Relaxed surfaces of Cu3Ga2Se6O18 (P21/c)

Miller indices refer to the conventional cell with roughly a = 12.3 Å, b = 8.2 Å, c = 7.6 Å, beta = 95.9°. A slab's termination, or an adsorbate's site, needn't be the most stable one. Unless it was free, the lattice is the bulk crystal's, which may come from another functional.

A (101) slab with H added as an adsorbate (12 Cu, 8 Ga, 1 H, 72 O and 24 Se atoms), relaxed in r2SCAN with the first 96 atoms held:
117
Lattice="8.1905 0 0 0 15.0859 0 0 0 28.8121" pbc="T T F"
O 7.482 12.07 5.044
Se 7.5 1.734 6.585
Se 7.133 11.925 6.596
Se 2.725 4.209 6.702
O 8.041 3.318 6.765
O 0.162 10.634 7.089
O 5.911 1.671 7.154
O 3.939 5.324 7.16
O 7.776 13.473 7.223
O 3.252 2.793 7.369
O 0.182 0.985 7.91
O 1.695 4.939 8.013
Cu 8.134 4.409 8.409
Cu 5.035 2.653 8.496
Ga 8.051 9.529 8.491
O 6.283 4.297 8.81
Cu 3.186 5.977 8.751
Ga 8.048 14.418 8.791
O 6.281 9.742 8.899
O 0.14 7.752 9.13
Se 4.891 14.503 9.534
O 4.36 1.026 9.571
Se 1.622 11.856 9.658
Se 1.544 1.933 9.803
O 0.906 10.293 9.784
O 0.213 12.813 9.779
O 4.865 6.181 9.852
O 0.297 3.144 10.003
O 6.565 14.72 10.001
O 4.392 3.55 10.152
O 2.47 7.06 10.154
O 0.77 0.513 10.303
Se 5.639 4.761 10.352
O 4.308 8.967 10.376
O 5.002 11.487 10.371
Se 5.717 9.924 10.496
O 0.265 5.668 10.583
Se 0.796 7.277 10.621
O 4.236 14.028 11.025
O 2.186 12.038 11.256
O 2.183 2.431 11.359
Ga 4.148 7.321 11.368
Cu 1.018 4.102 11.547
Cu 4.095 2.231 11.617
Cu 7.173 0.361 11.686
O 6.007 2.032 11.874
Ga 4.043 12.228 11.866
O 6.004 7.511 11.977
O 3.955 5.521 12.209
Se 7.394 12.272 12.612
Se 2.473 9.625 12.737
O 7.926 13.881 12.65
O 7.421 3.949 12.931
O 3.189 8.062 12.862
O 3.883 10.581 12.858
Se 2.552 14.788 12.881
O 3.799 0.913 13.081
O 5.721 12.489 13.08
O 7.894 1.318 13.231
O 1.626 4.828 13.233
Se 6.647 2.53 13.431
O 7.284 9.256 13.45
O 3.325 13.368 13.382
O 7.978 6.736 13.454
Se 6.568 7.692 13.575
O 3.83 3.437 13.662
Se 3.299 5.045 13.7
O 8.05 11.796 14.104
O 1.909 9.806 14.335
O 1.912 0.2 14.438
Ga 8.138 5.089 14.447
Cu 3.077 1.87 14.626
Cu 0 0 14.695
Cu 5.113 13.216 14.765
Ga 0.053 9.997 14.944
O 6.278 14.886 14.953
O 6.281 5.28 15.056
O 0.14 3.29 15.287
Se 4.891 10.04 15.691
O 4.36 11.649 15.729
Se 1.622 7.394 15.816
O 0.906 5.83 15.941
O 0.213 8.35 15.936
O 4.865 1.718 16.009
Se 1.544 12.556 15.96
O 6.565 10.258 16.158
O 0.297 13.768 16.16
O 2.47 2.597 16.311
O 4.392 14.173 16.309
Se 5.639 0.298 16.509
O 4.308 4.505 16.533
O 5.002 7.024 16.528
O 0.77 11.137 16.46
O 0.265 1.205 16.741
Se 5.717 5.461 16.654
Se 0.796 2.814 16.778
O 4.266 9.593 17.287
Ga 3.97 2.868 17.408
O 2.137 7.472 17.465
O 2.185 13.008 17.512
Cu 7.28 11.382 17.558
Ga 3.912 7.851 17.744
Cu 0.963 14.688 17.828
Cu 4.034 12.979 17.921
O 5.796 12.462 18.317
O 4.472 1.6 18.636
O 1.941 0.809 18.973
O 3.418 4.097 19.023
O 7.433 14.538 19.024
O 4.118 6.723 19.228
O 8.008 11.963 19.22
O 3.983 14.219 19.53
Se 2.866 5.568 19.579
Se 6.835 13.124 19.644
Se 3.424 0.687 19.756
H 4.028 4.78 21.336
O 3.254 5.362 21.287

A (101) slab with H added as an adsorbate (12 Cu, 8 Ga, 1 H, 72 O and 24 Se atoms), relaxed in r2SCAN with the first 96 atoms held:
117
Lattice="8.1905 0 0 0 15.0859 0 0 0 28.8121" pbc="T T F"
O 7.482 12.07 5.044
Se 7.5 1.734 6.585
Se 7.133 11.925 6.596
Se 2.725 4.209 6.702
O 8.041 3.318 6.765
O 0.162 10.634 7.089
O 5.911 1.671 7.154
O 3.939 5.324 7.16
O 7.776 13.473 7.223
O 3.252 2.793 7.369
O 0.182 0.985 7.91
O 1.695 4.939 8.013
Cu 8.134 4.409 8.409
Cu 5.035 2.653 8.496
Ga 8.051 9.529 8.491
O 6.283 4.297 8.81
Cu 3.186 5.977 8.751
Ga 8.048 14.418 8.791
O 6.281 9.742 8.899
O 0.14 7.752 9.13
Se 4.891 14.503 9.534
O 4.36 1.026 9.571
Se 1.622 11.856 9.658
Se 1.544 1.933 9.803
O 0.906 10.293 9.784
O 0.213 12.813 9.779
O 4.865 6.181 9.852
O 0.297 3.144 10.003
O 6.565 14.72 10.001
O 4.392 3.55 10.152
O 2.47 7.06 10.154
O 0.77 0.513 10.303
Se 5.639 4.761 10.352
O 4.308 8.967 10.376
O 5.002 11.487 10.371
Se 5.717 9.924 10.496
O 0.265 5.668 10.583
Se 0.796 7.277 10.621
O 4.236 14.028 11.025
O 2.186 12.038 11.256
O 2.183 2.431 11.359
Ga 4.148 7.321 11.368
Cu 1.018 4.102 11.547
Cu 4.095 2.231 11.617
Cu 7.173 0.361 11.686
O 6.007 2.032 11.874
Ga 4.043 12.228 11.866
O 6.004 7.511 11.977
O 3.955 5.521 12.209
Se 7.394 12.272 12.612
Se 2.473 9.625 12.737
O 7.926 13.881 12.65
O 7.421 3.949 12.931
O 3.189 8.062 12.862
O 3.883 10.581 12.858
Se 2.552 14.788 12.881
O 3.799 0.913 13.081
O 5.721 12.489 13.08
O 7.894 1.318 13.231
O 1.626 4.828 13.233
Se 6.647 2.53 13.431
O 7.284 9.256 13.45
O 3.325 13.368 13.382
O 7.978 6.736 13.454
Se 6.568 7.692 13.575
O 3.83 3.437 13.662
Se 3.299 5.045 13.7
O 8.05 11.796 14.104
O 1.909 9.806 14.335
O 1.912 0.2 14.438
Ga 8.138 5.089 14.447
Cu 3.077 1.87 14.626
Cu 0 0 14.695
Cu 5.113 13.216 14.765
Ga 0.053 9.997 14.944
O 6.278 14.886 14.953
O 6.281 5.28 15.056
O 0.14 3.29 15.287
Se 4.891 10.04 15.691
O 4.36 11.649 15.729
Se 1.622 7.394 15.816
O 0.906 5.83 15.941
O 0.213 8.35 15.936
O 4.865 1.718 16.009
Se 1.544 12.556 15.96
O 6.565 10.258 16.158
O 0.297 13.768 16.16
O 2.47 2.597 16.311
O 4.392 14.173 16.309
Se 5.639 0.298 16.509
O 4.308 4.505 16.533
O 5.002 7.024 16.528
O 0.77 11.137 16.46
O 0.265 1.205 16.741
Se 5.717 5.461 16.654
Se 0.796 2.814 16.778
O 4.265 9.613 17.272
Ga 3.991 2.859 17.371
O 2.152 7.479 17.455
O 2.193 13.001 17.506
Cu 7.293 11.367 17.559
Ga 3.92 7.876 17.753
Cu 0.96 14.679 17.829
Cu 4.046 12.916 17.89
O 5.806 12.419 18.314
O 4.47 1.725 18.727
O 1.966 0.801 18.951
O 7.42 14.529 19.004
O 3.538 4.216 19.087
O 8.03 11.968 19.206
O 4.185 6.988 19.348
O 4.042 14.237 19.444
Se 6.84 13.111 19.635
Se 3.434 0.666 19.754
H 3.911 3.742 19.848
Se 2.978 5.874 19.937
O 3.488 5.527 21.411

A (101) slab (12 Cu, 8 Ga, 72 O and 24 Se atoms), relaxed in r2SCAN with the first 96 atoms held:
116
Lattice="8.1905 0 0 0 15.0859 0 0 0 28.8121" pbc="T T F"
O 7.482 12.07 5.044
Se 7.5 1.734 6.585
Se 7.133 11.925 6.596
Se 2.725 4.209 6.702
O 8.041 3.318 6.765
O 0.162 10.634 7.089
O 5.911 1.671 7.154
O 3.939 5.324 7.16
O 7.776 13.473 7.223
O 3.252 2.793 7.369
O 0.182 0.985 7.91
O 1.695 4.939 8.013
Cu 8.134 4.409 8.409
Cu 5.035 2.653 8.496
Ga 8.051 9.529 8.491
O 6.283 4.297 8.81
Cu 3.186 5.977 8.751
Ga 8.048 14.418 8.791
O 6.281 9.742 8.899
O 0.14 7.752 9.13
Se 4.891 14.503 9.534
O 4.36 1.026 9.571
Se 1.622 11.856 9.658
Se 1.544 1.933 9.803
O 0.906 10.293 9.784
O 0.213 12.813 9.779
O 4.865 6.181 9.852
O 0.297 3.144 10.003
O 6.565 14.72 10.001
O 4.392 3.55 10.152
O 2.47 7.06 10.154
O 0.77 0.513 10.303
Se 5.639 4.761 10.352
O 4.308 8.967 10.376
O 5.002 11.487 10.371
Se 5.717 9.924 10.496
O 0.265 5.668 10.583
Se 0.796 7.277 10.621
O 4.236 14.028 11.025
O 2.186 12.038 11.256
O 2.183 2.431 11.359
Ga 4.148 7.321 11.368
Cu 1.018 4.102 11.547
Cu 4.095 2.231 11.617
Cu 7.173 0.361 11.686
O 6.007 2.032 11.874
Ga 4.043 12.228 11.866
O 6.004 7.511 11.977
O 3.955 5.521 12.209
Se 7.394 12.272 12.612
Se 2.473 9.625 12.737
O 7.926 13.881 12.65
O 7.421 3.949 12.931
O 3.189 8.062 12.862
O 3.883 10.581 12.858
Se 2.552 14.788 12.881
O 3.799 0.913 13.081
O 5.721 12.489 13.08
O 7.894 1.318 13.231
O 1.626 4.828 13.233
Se 6.647 2.53 13.431
O 7.284 9.256 13.45
O 3.325 13.368 13.382
O 7.978 6.736 13.454
Se 6.568 7.692 13.575
O 3.83 3.437 13.662
Se 3.299 5.045 13.7
O 8.05 11.796 14.104
O 1.909 9.806 14.335
O 1.912 0.2 14.438
Ga 8.138 5.089 14.447
Cu 3.077 1.87 14.626
Cu 0 0 14.695
Cu 5.113 13.216 14.765
Ga 0.053 9.997 14.944
O 6.278 14.886 14.953
O 6.281 5.28 15.056
O 0.14 3.29 15.287
Se 4.891 10.04 15.691
O 4.36 11.649 15.729
Se 1.622 7.394 15.816
O 0.906 5.83 15.941
O 0.213 8.35 15.936
O 4.865 1.718 16.009
Se 1.544 12.556 15.96
O 6.565 10.258 16.158
O 0.297 13.768 16.16
O 2.47 2.597 16.311
O 4.392 14.173 16.309
Se 5.639 0.298 16.509
O 4.308 4.505 16.533
O 5.002 7.024 16.528
O 0.77 11.137 16.46
O 0.265 1.205 16.741
Se 5.717 5.461 16.654
Se 0.796 2.814 16.778
O 4.253 9.557 17.235
O 2.132 7.522 17.439
Ga 3.947 2.901 17.522
O 2.187 13.022 17.502
Cu 7.279 11.341 17.563
Ga 3.92 7.772 17.815
Cu 0.941 14.666 17.815
Cu 4.038 12.914 17.907
O 5.791 12.384 18.298
O 4.275 1.245 18.399
O 7.349 14.524 18.945
O 3.625 3.833 19.082
O 1.813 0.561 19.158
O 4.239 6.654 19.204
O 8.031 11.991 19.156
Se 6.82 13.11 19.613
O 3.942 14.003 19.552
Se 3.402 0.503 19.727
Se 3.031 5.384 19.75
O 3.449 5.226 21.285
